Relaxed structures: In0.125Al0.875N/GaN on In0.125Al0.875N(10−10)

Each layer is strained to the substrate's lattice, and an alloy is one quasirandom cell.

A superlattice of the two layers (Al28Ga32In4N64), relaxed in r2SCAN:
128
Lattice="10.126 0 0 0 6.314 0 0 0 22.0618" pbc="T T T"
N 0.548 1.736 0.85
N 0.548 4.578 0.85
Al 3.835 1.616 0.879
Al 8.808 1.614 0.921
Al 3.835 4.699 0.879
Al 8.808 4.7 0.921
N 5.73 1.59 0.97
N 5.73 4.724 0.97
N 3.314 0 1.611
In 1.21 0 1.789
Al 6.373 0 1.816
N 8.286 0 1.812
Al 1.245 3.157 1.824
N 3.18 3.157 1.829
Al 6.313 3.157 1.866
N 8.204 3.157 1.856
In 3.828 0 3.639
N 0.63 3.157 3.639
Al 8.849 3.157 3.646
N 5.95 0 3.656
Al 8.801 0 3.67
Al 3.756 3.157 3.667
N 5.688 3.157 3.672
N 0.579 0 3.789
Al 1.196 1.586 4.58
Al 6.368 1.6 4.562
N 8.253 1.602 4.557
N 3.093 1.694 4.63
N 3.093 4.62 4.63
Al 1.196 4.728 4.58
Al 6.368 4.714 4.562
N 8.253 4.712 4.557
N 0.557 1.45 6.326
N 0.557 4.864 6.326
Al 3.823 1.571 6.356
N 5.74 1.57 6.361
Al 8.812 1.555 6.369
Al 3.823 4.743 6.356
N 5.74 4.744 6.361
Al 8.812 4.759 6.369
N 3.333 3.157 7.156
Al 1.238 0 7.275
N 3.183 0 7.272
Al 6.307 0 7.28
N 8.2 0 7.285
In 1.225 3.157 7.32
Al 6.361 3.157 7.255
N 8.28 3.157 7.271
N 0.618 0 9.089
Al 3.76 0 9.104
N 5.684 0 9.093
Al 8.846 0 9.073
N 5.955 3.157 9.1
Al 8.793 3.157 9.128
In 3.841 3.157 9.174
N 0.566 3.157 9.33
Al 6.364 1.549 9.996
N 8.243 1.547 9.977
Al 6.364 4.765 9.996
N 8.243 4.767 9.977
N 3.071 1.436 10.073
Al 1.193 1.539 10.064
Al 1.193 4.775 10.064
N 3.071 4.878 10.073
N 5.721 1.576 11.775
Ga 8.842 1.57 11.839
N 5.721 4.738 11.775
Ga 8.841 4.744 11.839
Ga 3.775 1.549 11.871
N 0.647 1.559 11.854
N 0.647 4.755 11.854
Ga 3.775 4.765 11.871
Ga 6.304 3.157 12.75
Ga 1.249 0 12.811
N 3.184 0 12.845
Ga 6.304 0 12.762
N 8.232 0 12.792
Ga 1.243 3.157 12.771
N 3.186 3.157 12.782
N 8.238 3.157 12.775
N 0.641 0 14.642
N 5.718 0 14.615
Ga 8.837 0 14.636
N 0.65 3.157 14.621
Ga 3.78 3.157 14.633
N 5.713 3.157 14.605
Ga 8.843 3.157 14.625
Ga 3.789 0 14.665
Ga 1.249 1.579 15.57
N 3.182 1.584 15.588
Ga 6.315 1.581 15.563
N 8.243 1.582 15.578
Ga 1.249 4.735 15.57
N 3.182 4.731 15.588
Ga 6.315 4.733 15.563
N 8.243 4.732 15.578
N 0.648 1.572 17.409
Ga 3.787 1.576 17.428
N 5.718 1.576 17.413
Ga 8.844 1.577 17.427
N 0.648 4.742 17.409
Ga 3.787 4.738 17.428
N 5.718 4.738 17.413
Ga 8.844 4.737 17.427
Ga 1.252 3.157 18.33
Ga 1.251 0 18.363
N 3.185 0 18.379
Ga 6.316 0 18.37
N 8.249 0 18.383
N 3.185 3.157 18.357
Ga 6.318 3.157 18.358
N 8.245 3.157 18.37
N 0.648 3.157 20.148
N 0.661 0 20.215
Ga 3.777 0 20.231
N 5.714 0 20.219
Ga 8.848 0 20.236
Ga 3.786 3.157 20.191
N 5.719 3.157 20.205
Ga 8.843 3.157 20.217
Ga 1.253 1.611 21.122
Ga 1.253 4.703 21.122
N 3.201 1.599 21.17
Ga 6.318 1.583 21.158
N 8.248 1.583 21.185
N 3.201 4.715 21.17
Ga 6.319 4.731 21.158
N 8.248 4.731 21.185
